Relaxed point defects in InBi (P4/nmm)

Each is one defect in a periodic cell, named by the atoms that it adds and removes. Nearby atoms may have rearranged, and its site needn't be the most stable one. Unless it was free, the lattice is the bulk crystal's, which may come from another functional.

One Bi vacancy (Bi23In24), relaxed in r2SCAN+rVV10:
47
Lattice="9.7254 0 0 0 9.7254 0 0 0 15.4719" pbc="T T T"
In 6.078 3.625 0.005
In 3.625 6.078 0.005
In 8.532 6.078 0.005
In 6.078 8.532 0.005
In 3.468 1.216 0.164
In 8.689 1.216 0.164
In 1.216 3.468 0.164
In 1.216 8.689 0.164
Bi 6.078 1.216 1.874
Bi 1.216 6.078 1.874
Bi 6.078 6.078 1.865
Bi 3.591 3.591 3.273
Bi 8.565 3.591 3.273
Bi 3.591 8.565 3.273
Bi 8.565 8.565 3.273
In 6.078 3.615 5.087
In 3.615 6.078 5.087
In 8.542 6.078 5.087
In 6.078 8.542 5.087
In 3.617 1.216 5.215
In 8.54 1.216 5.215
In 1.216 3.617 5.215
In 1.216 8.54 5.215
Bi 6.078 6.078 6.937
Bi 1.216 1.216 7.144
Bi 6.078 1.216 7.056
Bi 1.216 6.078 7.056
Bi 3.668 3.668 8.461
Bi 8.489 3.668 8.461
Bi 3.668 8.489 8.461
Bi 8.489 8.489 8.461
In 3.67 1.216 10.335
In 8.487 1.216 10.335
In 1.216 3.67 10.335
In 1.216 8.487 10.335
In 6.078 3.658 10.385
In 3.658 6.078 10.385
In 8.499 6.078 10.385
In 6.078 8.499 10.385
Bi 1.216 1.216 12.179
Bi 6.078 1.216 12.26
Bi 1.216 6.078 12.26
Bi 6.078 6.078 12.352
Bi 3.647 3.647 13.633
Bi 8.51 3.647 13.633
Bi 3.647 8.51 13.633
Bi 8.51 8.51 13.633
